Relaxed structures: Fm-3m RbH(100) on Fm-3m NaBr(100)

1 cell of RbH(100) on 1 of NaBr(100), with [01-1] along [011]; the film is strained by −1.2% and −1.2% in the plane and +0.4% along its normal. The learned potential PET-MAD placed the film on the substrate, for up to three pairs of terminations. DFT then relaxed up to 6 Å on each side of the interface, with the rest of the substrate held and the rest of the film rigid, and the same atoms of each slab alone.

The interface (7 Br, 7 H, 7 Na and 7 Rb atoms), relaxed in r2SCAN+rVV10:
28
Lattice="4.165 0 0 0 4.165 0 0 0 53.76" pbc="T T F"
Br 2.084 2.077 7.389
Na 0.003 4.162 7.519
Na 2.091 2.085 10.38
Br 0 4.162 10.418
Na 0 0 13.35
Br 2.083 2.083 13.35
Br 0 0 16.295
Na 2.083 2.083 16.295
Na 0 0 19.24
Br 2.083 2.083 19.24
Na 2.082 2.075 22.184
Br 4.164 4.157 22.219
Br 2.082 2.069 25.125
Na 0.001 4.15 25.269
H 0.004 4.138 28.241
Rb 2.088 2.053 28.411
H 2.089 2.043 31.394
Rb 0.008 4.125 31.363
Rb 2.1 2.027 34.358
H 0.017 4.11 34.358
H 2.1 2.027 37.35
Rb 0.017 4.11 37.35
Rb 2.1 2.027 40.343
H 0.017 4.11 40.343
H 2.098 2.03 43.347
Rb 0.027 4.118 43.333
H 0.012 4.106 46.245
Rb 2.099 2.026 46.323

The strained slab of Fm-3m RbH(100) alone (7 H and 7 Rb atoms), relaxed in r2SCAN+rVV10:
14
Lattice="4.165 0 0 0 4.165 0 0 0 32" pbc="T T F"
Rb 2.129 2.036 7.028
H 0.041 4.119 7.109
H 2.126 2.03 10.003
Rb 0.042 4.111 10.026
Rb 2.106 2.016 13.007
H 0.024 4.098 13.007
H 2.106 2.016 15.999
Rb 0.024 4.098 15.999
Rb 2.106 2.016 18.991
H 0.024 4.098 18.991
H 2.105 2.018 21.996
Rb 0.033 4.106 21.982
H 0.018 4.095 24.894
Rb 2.105 2.014 24.972
